Relaxed surfaces of CB4 (Cc)

Miller indices refer to the conventional cell with roughly a = 8.6 Å, b = 5.6 Å, c = 10.4 Å, beta = 119.5°. A slab's termination, or an adsorbate's site, needn't be the most stable one. Unless it was free, the lattice is the bulk crystal's, which may come from another functional.

A (10-1) slab (72 B and 18 C atoms), relaxed in r2SCAN with the first 30 atoms held:
90
Lattice="5.5814 0 0 0 9.6849 0 0 0 24.4966" pbc="T T F"
C 0.858 0.482 10.597
B 4.682 0.503 10.645
B 2.801 3.784 10.644
C 1.933 5.324 10.597
B 3.69 5.346 10.645
B 5.571 8.627 10.644
B 5.557 3.2 11.32
B 2.815 8.043 11.32
B 1.843 1.014 11.868
B 3.672 1.041 11.909
B 2.764 2.602 11.912
B 0.948 5.856 11.868
B 4.7 5.884 11.909
B 0.027 7.445 11.912
C 5.553 3.14 12.745
C 2.819 7.983 12.745
B 1.348 2.352 12.978
B 4.193 2.364 12.995
B 0.018 4.735 12.961
B 1.443 7.195 12.978
B 4.179 7.207 12.995
B 2.772 9.578 12.961
B 1.351 0.704 13.574
B 4.197 0.708 13.58
B 2.779 3.186 13.599
B 1.44 5.546 13.574
B 4.176 5.55 13.58
B 0.012 8.029 13.599
C 2.817 4.769 13.899
C 5.555 9.612 13.899
B 0.859 3.705 6.939
B 1.932 8.548 6.939
B 0.031 2.293 6.98
C 4.977 3.62 6.994
B 2.76 7.135 6.98
C 3.395 8.462 6.994
B 1.797 2.338 7.442
B 0.994 7.18 7.442
B 5.456 0.953 7.898
B 2.04 4.328 7.916
B 3.848 4.29 7.884
B 2.916 5.796 7.898
B 4.524 9.132 7.884
B 0.75 9.171 7.916
C 2.661 1.644 8.493
C 0.13 6.486 8.493
B 4.034 0.835 8.898
B 4.338 5.677 8.898
B 1.36 0.806 8.953
B 2.832 3.188 8.973
B 1.431 5.648 8.953
B 5.54 8.031 8.973
B 5.529 1.633 9.581
B 1.403 4.017 9.602
B 4.272 4.018 9.586
B 2.843 6.475 9.581
B 1.388 8.859 9.602
B 4.1 8.86 9.586
C 0.048 3.212 9.885
C 2.743 8.055 9.885
B 2.779 0.487 14.618
B 1.89 2.037 14.621
C 3.638 2.02 14.567
B 0.011 5.329 14.618
B 0.901 6.88 14.621
C 4.734 6.862 14.567
B 2.793 4.768 15.419
B 5.579 9.61 15.419
B 4.6 2.547 15.813
B 3.772 7.39 15.813
B 0.882 2.582 15.856
B 5.55 4.157 15.854
B 1.908 7.425 15.856
B 2.822 8.999 15.854
B 5.548 1.442 16.864
B 1.394 3.915 16.904
B 4.129 3.9 16.887
C 2.769 4.697 16.876
B 2.824 6.285 16.864
B 4.243 8.742 16.887
B 1.397 8.757 16.904
C 0.022 9.54 16.876
B 1.493 2.216 17.412
B 4.043 2.208 17.416
B 5.568 4.837 17.427
B 1.298 7.058 17.412
B 4.329 7.05 17.416
B 2.805 9.68 17.427
C 2.769 1.472 17.775
C 0.021 6.314 17.775

A (010) slab (96 B and 24 C atoms), relaxed in r2SCAN:
120
Lattice="8.5831 0 0 -3.4655 9.0437 0 0 0 24.3574" pbc="T T F"
B 2.6 4.518 7.043
B 6.226 4.999 6.998
B -0.872 4.043 7.068
B 1.074 0.058 7.221
B 4.395 4.641 7.234
C 0.892 4.424 7.338
B 6.612 0.035 7.479
B 1.408 8.981 7.536
B 5.956 1.878 7.621
B -0.675 7.017 7.789
B 7.654 1.356 7.908
B 0.897 1.487 7.938
C 4.46 1.603 7.87
C 7.034 2.9 7.918
B 3.663 3.096 7.892
B 1.52 5.92 7.908
B 3.478 5.973 7.938
C -1.872 6.199 7.947
C 0.752 7.447 7.871
B -2.644 7.657 7.89
B 4.075 7.659 7.911
B 1.624 3.088 7.966
B 1.396 0.045 8.965
B 1.099 4.518 8.993
B 4.116 4.52 8.986
C 3.694 8.985 9.073
B 4.337 0.886 9.349
B -0.068 0.88 9.427
B 2.651 3.604 9.382
B 6.883 3.657 9.36
B -1.737 5.433 9.385
B 2.545 5.426 9.393
B 5.091 8.141 9.408
B 0.804 8.15 9.379
C 5.466 4.504 9.941
B -0.646 9.039 9.904
B 5.804 0.003 9.962
B -0.274 4.569 9.959
B 1.237 2.249 10.7
B 3.421 1.433 10.775
B 5.199 1.48 10.792
C -0.087 1.728 10.767
C 2.567 2.779 10.765
B 5.961 3.037 10.784
B -0.853 3.121 10.813
B 5.97 5.945 10.805
B -0.845 6.022 10.829
C 2.471 6.23 10.783
B 3.791 6.772 10.782
C 5.12 7.287 10.765
B -0.102 7.573 10.804
B 1.682 7.618 10.797
B 5.719 0.016 11.734
B 5.391 4.488 11.671
C -0.594 9.033 11.653
B -0.246 4.558 11.755
B -0.023 0.877 12.116
B 2.554 3.638 12.125
B 2.517 5.398 12.136
B 5.135 8.162 12.122
B 4.25 0.876 12.221
B 6.867 3.64 12.236
B -1.756 5.399 12.241
B 0.821 8.159 12.232
B 1.487 0.036 12.603
B 3.986 4.538 12.623
C 1.139 4.511 12.705
B 3.659 9.01 12.686
B 0.888 1.5 13.528
B -2.586 7.643 13.544
B 7.703 1.423 13.552
C 4.204 1.708 13.574
B 5.524 2.25 13.575
C 6.852 2.765 13.592
B 1.631 3.052 13.553
B 3.415 3.096 13.561
B 1.688 5.955 13.583
B 3.466 6.002 13.566
C -1.819 6.25 13.59
C 0.834 7.301 13.592
B 4.228 7.559 13.573
B -0.495 6.77 13.657
B 1.459 0.047 14.398
B 4.071 4.525 14.395
C 3.733 9.026 14.417
B 1.086 4.518 14.453
B 6.824 3.619 14.949
B -1.801 5.401 14.93
B -0.004 0.911 14.972
B 4.278 0.904 14.965
B 2.537 3.629 14.979
B 2.605 5.408 15.008
B 0.918 8.126 14.975
B 5.15 8.179 14.997
C 5.426 4.463 15.285
B -0.337 4.567 15.392
B -0.633 9.04 15.364
B 2.383 9.042 15.371
B 3.252 1.398 16.45
B 5.211 1.451 16.42
C -0.14 1.677 16.411
B 5.808 3.137 16.447
B 5.921 5.878 16.449
B -0.836 6.009 16.419
C 5.302 7.422 16.439
B -0.109 7.609 16.391
C 2.485 2.925 16.487
B -0.912 3.135 16.467
C 2.727 6.125 16.487
B 1.931 7.618 16.466
B 1.057 2.495 16.568
B 4.223 6.4 16.736
B 3.141 4.459 16.821
B 4.88 4.557 16.879
C -0.841 8.946 17.019
B 6.128 0.12 17.124
B -0.659 4.58 17.136
B -2.605 8.565 17.29
B 0.868 9.039 17.315
B 7.958 0.477 17.359

A (101) slab (120 B and 30 C atoms), relaxed in r2SCAN with the first 52 atoms held:
150
Lattice="5.5814 0 0 0 16.4164 0 0 0 23.6261" pbc="T T F"
B 0.882 3.329 9.849
B 1.909 11.537 9.849
B 5.571 0.53 9.89
B 1.406 1.626 9.883
B 4.141 1.63 9.878
B 2.779 5.723 9.944
B 2.801 8.738 9.89
B 1.385 9.834 9.883
B 4.231 9.839 9.878
B 0.012 13.932 9.944
B 0.018 6.681 11.318
B 2.772 14.889 11.318
C 0.858 0.907 11.384
B 4.682 0.865 11.415
B 1.403 2.554 11.375
B 4.139 2.568 11.359
B 5.555 3.663 11.373
C 1.933 9.116 11.384
B 3.69 9.073 11.415
B 1.388 10.762 11.375
B 4.233 10.776 11.359
B 2.817 11.871 11.373
C 2.817 5.772 11.554
C 5.555 13.98 11.554
B 2.766 4.37 11.829
B 0.024 12.578 11.829
C 2.763 2.966 12.079
C 0.028 11.174 12.079
B 1.44 6.257 12.243
B 4.176 6.252 12.248
B 0.948 7.99 12.177
B 4.7 7.956 12.213
B 1.351 14.465 12.243
B 4.197 14.461 12.248
B 1.843 16.198 12.177
B 3.672 16.164 12.213
B 5.569 2.142 12.308
B 0.011 5.156 12.254
B 2.803 10.35 12.308
B 2.78 13.364 12.254
B 2.764 0.081 13.738
B 2.809 3.099 13.683
C 4.724 5.534 13.748
B 1.443 7.194 13.724
B 4.179 7.181 13.739
B 0.027 8.29 13.738
B 5.563 11.307 13.683
C 3.648 13.742 13.748
B 1.348 15.403 13.724
B 4.193 15.389 13.739
B 0.9 5.492 13.779
B 1.891 13.7 13.779
B 1.401 1.416 6.687
B 2.706 2.542 6.749
B 0.001 3.286 6.737
B 1.39 9.625 6.687
B 0.085 10.75 6.749
B 2.789 11.494 6.737
B 4.112 1.721 6.84
B 2.791 5.67 6.837
C 0.892 8.1 6.802
B 4.26 9.93 6.84
B 0 13.878 6.837
C 1.898 16.308 6.802
C 0.001 4.689 6.881
B 4.997 7.902 6.895
C 2.79 12.897 6.881
B 3.375 16.11 6.895
C 5.569 1.889 7.254
C 2.803 10.098 7.254
B 2.775 4.08 7.506
B 1.319 5.205 7.494
B 4.257 5.15 7.5
B 3.739 6.914 7.457
B 1.866 7 7.463
B 0.016 12.288 7.506
B 1.471 13.413 7.494
B 4.115 13.359 7.5
B 4.633 15.122 7.457
B 0.925 15.208 7.463
B 2.764 1.104 7.721
B 0.027 9.312 7.721
B 5.565 2.044 8.909
B 2.807 10.252 8.909
C 3.655 4.471 9.035
B 1.369 6.141 8.995
B 4.221 6.106 9.015
B 2.796 7.243 9.012
C 4.717 12.679 9.035
B 1.422 14.349 8.995
B 4.151 14.314 9.015
B 5.576 15.451 9.012
B 1.91 4.432 9.054
B 0.881 12.64 9.054
C 2.774 1.137 9.303
C 0.017 9.345 9.303
B 5.574 7.94 9.511
B 2.798 16.148 9.511
C 5.576 6.526 9.713
C 2.796 14.735 9.713
B 4.642 3.354 9.801
B 3.73 11.562 9.801
C 0.062 2.18 13.925
C 2.729 10.388 13.925
B 5.578 0.79 14.363
C 2.827 7.568 14.367
B 2.794 8.998 14.363
C 5.545 15.776 14.367
B 1.931 4.374 14.539
B 3.779 4.443 14.541
B 0.86 12.582 14.539
B 4.593 12.652 14.541
B 2.858 1.587 14.623
B 1.414 2.671 14.593
B 4.299 2.724 14.616
B 5.514 9.795 14.623
B 1.377 10.88 14.593
B 4.073 10.932 14.616
B 5.566 6.76 14.696
B 2.806 14.969 14.696
B 2.609 7.766 15.948
B 0.182 15.974 15.948
C 2.019 1.952 16.095
B 1.39 3.631 16.068
B 2.8 4.744 16.066
C 0.771 10.16 16.095
B 1.401 11.839 16.068
B 5.572 12.953 16.066
B 3.851 1.956 16.184
B 4.359 3.768 16.159
B 4.521 10.165 16.184
B 4.013 11.976 16.159
C 5.357 6.813 16.305
C 3.015 15.021 16.305
B 5.054 0.914 16.749
B 3.916 7.001 16.741
B 3.318 9.122 16.749
B 4.456 15.209 16.741
B 2.856 3.187 16.777
C 0.154 4.273 16.753
B 5.516 11.396 16.777
C 2.637 12.481 16.753
B 1.096 0.83 16.856
B 2.43 6.221 16.883
B 1.147 7.391 16.888
B 1.695 9.038 16.856
B 0.361 14.429 16.883
B 1.643 15.599 16.888
B 0.679 5.669 16.982
B 2.111 13.877 16.982

A (011) slab (120 B and 30 C atoms), relaxed in r2SCAN with the first 54 atoms held:
150
Lattice="8.5831 0 0 -3.4655 10.6273 0 0 0 23.6779" pbc="T T F"
B -0.069 2.049 9.868
B 1.719 2.103 9.892
B -0.629 3.756 9.877
B 2.338 3.814 9.856
B 0.822 4.8 9.883
B 5.094 4.775 9.932
B -1.802 7.351 9.886
B -0.014 7.397 9.923
C -2.309 9.045 9.911
B 0.557 9.103 9.918
B -0.93 10.097 9.92
B 3.381 10.064 9.963
B 5.147 1.841 11.34
B 0.849 1.814 11.388
C -0.577 2.83 11.371
B 2.29 2.863 11.419
B -0.056 4.522 11.393
B 1.729 4.58 11.411
B -0.877 7.108 11.416
B 3.408 7.139 11.37
B -2.362 8.124 11.408
B -1.788 9.823 11.413
C 5.05 4.754 11.517
B 0.605 8.133 11.469
B -0.004 9.865 11.456
C 3.317 10.038 11.565
B 6.359 5.233 11.817
B 4.626 10.521 11.859
C 0.83 0.382 12.101
C -0.902 5.668 12.145
B 4.222 0.583 12.243
B 6.629 2.349 12.231
B 6.01 0.637 12.267
B 3.663 2.29 12.251
B 0.803 3.31 12.307
B 5.114 3.334 12.258
B 2.49 5.885 12.261
B 4.277 5.931 12.298
C 1.982 7.579 12.286
B 4.849 7.637 12.293
B -0.91 8.598 12.338
B 3.361 8.631 12.295
B 0.856 0.376 13.714
C 3.715 1.365 13.745
B -0.883 5.673 13.744
B 5.141 0.348 13.762
B 6.582 1.397 13.794
B 4.236 3.057 13.768
B 6.02 3.114 13.786
B 3.415 5.642 13.79
B 1.93 6.659 13.783
B 4.897 6.667 13.844
B 2.503 8.358 13.788
B 4.287 8.4 13.831
B 0.025 2.219 6.561
B 3.503 2.132 6.697
B 1.754 2.225 6.731
B -0.033 7.354 6.709
B 1.68 7.459 6.747
B 4.103 0.567 6.779
B 5.206 4.779 6.843
C 5.081 7.698 6.801
B -2.219 8.206 6.832
B -0.488 10.05 6.798
B 1.021 0.754 6.876
C 7.15 2.405 6.897
B 0.525 4.815 6.892
C -0.552 5.865 6.858
B 2.34 5.995 6.855
B 3.348 10.118 6.925
C -0.875 8.635 7.229
C 0.812 3.412 7.349
B 4.294 3.465 7.401
B 6.19 3.543 7.448
B 3.677 5.2 7.477
B 6.687 5.344 7.534
B 5.129 6.327 7.502
B 2.492 8.789 7.469
B 4.332 8.833 7.515
C 5.448 0.024 7.596
B 2.517 0.919 7.629
B 6.903 1.037 7.621
B 4.864 10.575 7.584
B 0.851 6.282 7.735
B -0.895 8.603 8.931
B 0.846 3.326 8.951
B 5.152 3.268 8.982
C 3.724 4.288 8.982
B 4.251 5.997 9.016
B 3.441 8.585 9.03
B 1.935 9.61 9.033
B 5.981 0.697 9.078
B 7.772 0.703 9.139
B 6.589 4.319 9.055
B 6.018 6.044 9.06
B 4.915 9.601 9.112
C 2.473 0.879 9.228
C 0.782 6.216 9.282
B 2.099 6.72 9.405
B 3.793 1.357 9.481
C 5.115 1.859 9.735
C 3.417 7.151 9.759
C 0.746 3.283 13.889
C -0.943 8.576 13.966
B 2.064 3.771 14.139
C 1.679 9.556 14.336
C 3.396 4.192 14.445
B 0.358 9.014 14.506
B 7.942 0.826 14.605
B 2.328 0.898 14.619
B -0.039 4.444 14.639
B 6.757 4.434 14.581
C 6.252 6.107 14.628
B 5.05 9.743 14.602
B -1.746 9.788 14.647
B 5.103 1.826 14.701
B 0.795 1.886 14.654
B 0.54 6.151 14.655
B -0.985 7.162 14.665
B 3.387 7.123 14.772
B 1.704 9.5 15.893
B 3.446 4.176 16.012
B -0.926 4.115 16.115
B 6.204 5.207 16.114
C 4.512 10.495 16.08
B -0.225 1.632 16.181
B 1.651 1.707 16.246
B 0.619 5.109 16.177
B -1.844 6.95 16.213
B 0.004 6.934 16.204
B -2.606 9.453 16.156
B -1.177 10.59 16.217
C 5.05 1.712 16.295
C 3.287 7.035 16.49
B 5.349 0.34 16.824
B 0.761 0.385 16.796
C 7.368 2.713 16.76
B 4.919 4.396 16.788
B -0.888 5.657 16.814
C 5.894 8.076 16.822
B 0.761 8.347 16.794
B 0.204 9.855 16.839
B 3.17 9.953 16.805
B 4.195 2.927 16.943
C 1.967 4.53 16.894
B 2.976 5.616 16.879
B 4.577 7.621 16.884
B 2.559 8.39 16.897
B 2.435 3.038 16.983
B 5.92 2.838 17.073

A (20-3) slab (96 B and 24 C atoms), relaxed in r2SCAN with the first 45 atoms held:
120
Lattice="5.5814 0 0 2.7907 11.9147 0 0 0 25.9733" pbc="T T F"
B 2.766 6.494 10.718
B 4.233 10.813 10.936
B 6.969 10.83 10.947
C 5.555 1.485 10.99
B 1.891 3.727 10.989
C 3.648 3.691 10.951
B 2.803 11.808 11.24
B 2.78 2.256 11.513
B 5.555 6.13 11.476
B 2.809 8.492 11.747
B 4.634 4.619 11.969
B 6.463 4.659 11.998
C 2.763 6.917 12.08
B 4.231 9.461 12.051
B 6.966 9.467 12.055
B 5.606 1.934 12.347
B 4.139 6.253 12.564
B 6.984 6.27 12.576
C 5.608 8.839 12.619
C 7.515 11.045 12.58
B 3.69 11.081 12.618
B 5.569 7.247 12.868
B 2.817 1.57 13.105
B 2.801 9.611 13.142
B 5.563 3.931 13.375
B 1.909 0.099 13.627
B 3.738 0.059 13.598
C 5.609 2.357 13.709
B 1.406 4.907 13.684
B 4.141 4.901 13.68
B 5.557 9.288 13.976
B 1.388 1.71 14.205
B 4.233 1.693 14.193
C 2.764 4.279 14.247
B 4.682 6.521 14.247
C 6.439 6.485 14.209
B 2.803 2.687 14.497
B 2.764 8.924 14.734
B 5.571 5.05 14.771
B 5.6 11.286 15.004
B 1.843 7.413 15.227
B 1.385 0.346 15.313
B 4.231 0.341 15.309
B 3.672 7.453 15.256
C 5.553 9.711 15.337
B 5.446 7.556 6.77
B 5.587 4.671 7.139
B 2.764 10.163 7.11
B 4.01 4.271 7.159
B 6.322 6.195 7.183
C 2.706 8.68 7.234
B 4.558 6.227 7.296
B 4.147 11.28 7.325
B 6.956 7.913 7.548
B 6.963 11.03 7.508
B 4.004 7.911 7.57
C 5.514 10.49 7.591
C 0.901 0.789 7.817
B 5.478 8.896 7.884
B 4.967 0.975 7.975
B 2.914 3.372 8.175
B 2.786 11.302 8.408
B 1.884 1.808 8.67
B 3.728 1.88 8.71
B 5.537 5.663 8.736
C 5.564 4.141 8.772
B 6.965 6.645 8.812
B 4.078 6.699 8.901
B 5.633 11.09 8.934
B 1.368 3.46 9.186
B 4.244 3.481 9.313
C 4.669 8.249 9.337
B 6.445 8.281 9.31
C 2.736 6.02 9.395
B 2.779 4.437 9.613
B 5.546 6.906 9.933
B 2.795 10.644 9.927
B 2.793 1.134 10.087
B 1.366 2.116 10.381
B 4.209 2.109 10.428
B 3.725 9.179 10.351
B 7.469 9.205 10.368
C 5.607 11.445 10.355
B 2.77 4.73 15.616
C 1.931 1.919 15.809
B 6.934 9.066 15.766
B 3.692 1.956 15.872
B 4.192 9.057 15.881
C 2.815 11.68 15.952
B 2.774 10.082 16.11
B 2.801 0.493 16.352
B 5.613 4.413 16.392
B 2.782 6.73 16.669
B 0.958 2.807 16.834
B 6.895 7.666 16.831
B 4.679 2.849 16.934
C 2.776 5.148 16.991
B 4.228 7.704 17.099
B 5.526 0.242 17.346
B 7.443 9.342 17.426
B 1.46 4.413 17.49
B 4.163 4.539 17.46
C 3.613 9.272 17.496
C 5.637 7.163 17.711
B 5.571 5.526 17.833
B 5.563 11.663 17.873
B 2.662 7.902 18.024
B 5.668 2.108 18.258
B 1.584 2.981 18.497
B 6.626 8.144 18.532
B 4.577 10.204 18.458
B 4.219 3.205 18.639
B 6.322 10.089 18.567
C 5.55 0.533 18.795
B 7.06 11.531 18.814
B 2.661 0.979 19.046
C 2.941 2.391 19.03
C 4.739 4.694 18.98
B 4.141 11.697 19.004
B 6.002 4.011 19.103
